Relaxed crystal structures

Y2H2Se (P-3m1), relaxed in r2SCAN:
{"group": "P-3m1", "cell": {"a": 3.842, "c": 6.477}, "sites": [["Y", "2d", "1/3", "2/3", 0.2866], ["H", "2d", "1/3", "2/3", 0.6272], ["Se", "1a", 0, 0, 0]]}

Y2H2O (P-3m1), relaxed in r2SCAN:
{"group": "P-3m1", "cell": {"a": 3.527, "c": 5.706}, "sites": [["Y", "2d", "1/3", "2/3", 0.2429], ["H", "2d", "1/3", "2/3", 0.6339], ["O", "1a", 0, 0, 0]]}

Y2RhH2 (I4/mmm), relaxed in PBEsol:
{"group": "I4/mmm", "cell": {"a": 3.419, "c": 12.449}, "sites": [["Y", "4e", 0, 0, 0.3632], ["H", "4d", 0, 0.5, 0.25], ["Rh", "2a", 0, 0, 0]]}

Y2ZnH2 (I4/mmm), relaxed in PBEsol:
{"group": "I4/mmm", "cell": {"a": 3.623, "c": 11.897}, "sites": [["Y", "4e", 0, 0, 0.3545], ["H", "4d", 0, 0.5, 0.25], ["Zn", "2a", 0, 0, 0]]}

Y2NH2 (P-3m1), relaxed in PBEsol:
{"group": "P-3m1", "cell": {"a": 3.514, "c": 5.794}, "sites": [["Y", "2d", "1/3", "2/3", 0.2307], ["H", "2d", "1/3", "2/3", 0.6141], ["N", "1a", 0, 0, 0]]}

Y2Pd2In (Cmmm), relaxed in r2SCAN:
{"group": "Cmmm", "cell": {"a": 4.135, "b": 14.852, "c": 3.668}, "sites": [["Y", "4i", 0, 0.1341, 0], ["Pd", "4j", 0, 0.3112, 0.5], ["In", "2c", 0.5, 0, 0.5]]}

Y2PdH2 (I4/mmm), relaxed in r2SCAN:
{"group": "I4/mmm", "cell": {"a": 3.54, "c": 12.437}, "sites": [["Y", "4e", 0, 0, 0.3584], ["H", "4d", 0, 0.5, 0.25], ["Pd", "2a", 0, 0, 0]]}

Y2IrH2 (I4/mmm), relaxed in PBEsol:
{"group": "I4/mmm", "cell": {"a": 3.409, "c": 12.484}, "sites": [["Y", "4e", 0, 0, 0.3637], ["H", "4d", 0, 0.5, 0.25], ["Ir", "2a", 0, 0, 0]]}
